Relaxed structures: Ag3AuO2

In Ag3AuO2, every O atom was replaced by S or Se. Each began in the structure of Ag3AuO2, and the atoms and the lattice relaxed within its symmetry.

Ag3AuO2 (R-3m), relaxed in PBEsol (Quantum ESPRESSO):
{"group": "R-3m", "cell": {"a": 7.018, "c": 7.282}, "sites": [["Ag", "9d", 0, 0.5, 0.5], ["Au", "3b", 0, 0, 0.5], ["O", "6c", 0, 0, 0.2254]]}

Ag3AuO2 (R-3m), relaxed in r2SCAN (VASP):
{"group": "R-3m", "cell": {"a": 7.048, "c": 7.433}, "sites": [["Ag", "9d", 0, 0.5, 0.5], ["Au", "3b", 0, 0, 0.5], ["O", "6c", 0, 0, 0.2299]]}

Ag3AuO2 (R-3m), relaxed in MS1 (VASP):
{"group": "R-3m", "cell": {"a": 7.029, "c": 7.539}, "sites": [["Ag", "9d", 0, 0.5, 0.5], ["Au", "3b", 0, 0, 0.5], ["O", "6c", 0, 0, 0.235]]}

Ag3AuO2 (R-3m), relaxed in LAK (VASP):
{"group": "R-3m", "cell": {"a": 7.091, "c": 7.933}, "sites": [["Ag", "9d", 0, 0.5, 0.5], ["Au", "3b", 0, 0, 0.5], ["O", "6c", 0, 0, 0.2437]]}

Ag3AuO2 (R-3m), relaxed in LDA (SIESTA) (doubtful: it relaxed to a cell whose proportions differ from the given one's by over 8%):
{"group": "R-3m", "cell": {"a": 7.005, "c": 6.991}, "sites": [["Ag", "9d", 0, 0.5, 0.5], ["Au", "3b", 0, 0, 0.5], ["O", "6c", 0, 0, 0.2143]]}

Ag3AuS2 (R-3m), unstable to distortion according to a learned potential, relaxed in HSE06 (VASP):
{"group": "R-3m", "cell": {"a": 7.897, "c": 8.753}, "sites": [["Ag", "9d", 0, 0.5, 0.5], ["Au", "3b", 0, 0, 0.5], ["S", "6c", 0, 0, 0.2385]]}

Ag3AuS2 (R-3m), unstable to distortion according to a learned potential, relaxed in PBEsol (Quantum ESPRESSO):
{"group": "R-3m", "cell": {"a": 7.843, "c": 8.311}, "sites": [["Ag", "9d", 0, 0.5, 0.5], ["Au", "3b", 0, 0, 0.5], ["S", "6c", 0, 0, 0.2269]]}

Ag3AuS2 (R-3m), unstable to distortion according to a learned potential, relaxed in MS1 (VASP):
{"group": "R-3m", "cell": {"a": 7.875, "c": 8.606}, "sites": [["Ag", "9d", 0, 0.5, 0.5], ["Au", "3b", 0, 0, 0.5], ["S", "6c", 0, 0, 0.2358]]}

Ag3AuS2 (R-3m), unstable to distortion according to a learned potential, relaxed in LAK (VASP):
{"group": "R-3m", "cell": {"a": 8.012, "c": 8.801}, "sites": [["Ag", "9d", 0, 0.5, 0.5], ["Au", "3b", 0, 0, 0.5], ["S", "6c", 0, 0, 0.2379]]}

Ag3AuSe2 (R-3m), unstable to distortion according to a learned potential, relaxed in PBEsol (Quantum ESPRESSO):
{"group": "R-3m", "cell": {"a": 8.263, "c": 8.565}, "sites": [["Ag", "9d", 0, 0.5, 0.5], ["Au", "3b", 0, 0, 0.5], ["Se", "6c", 0, 0, 0.2214]]}

Ag3AuSe2 (R-3m), unstable to distortion according to a learned potential, relaxed in r2SCAN (VASP):
{"group": "R-3m", "cell": {"a": 8.321, "c": 8.712}, "sites": [["Ag", "9d", 0, 0.5, 0.5], ["Au", "3b", 0, 0, 0.5], ["Se", "6c", 0, 0, 0.2248]]}

Ag3AuSe2 (R-3m), unstable to distortion according to a learned potential, relaxed in MS1 (VASP):
{"group": "R-3m", "cell": {"a": 8.275, "c": 8.833}, "sites": [["Ag", "9d", 0, 0.5, 0.5], ["Au", "3b", 0, 0, 0.5], ["Se", "6c", 0, 0, 0.2302]]}

Ag3AuSe2 (R-3m), unstable to distortion according to a learned potential, relaxed in LAK (VASP):
{"group": "R-3m", "cell": {"a": 8.44, "c": 9.022}, "sites": [["Ag", "9d", 0, 0.5, 0.5], ["Au", "3b", 0, 0, 0.5], ["Se", "6c", 0, 0, 0.2315]]}

Ag3AuSe2 (R-3m), unstable to distortion according to a learned potential, relaxed in LDA (SIESTA) (doubtful: it relaxed to a cell whose proportions differ from the given one's by over 8%):
{"group": "R-3m", "cell": {"a": 8.318, "c": 8.272}, "sites": [["Ag", "9d", 0, 0.5, 0.5], ["Au", "3b", 0, 0, 0.5], ["Se", "6c", 0, 0, 0.2097]]}
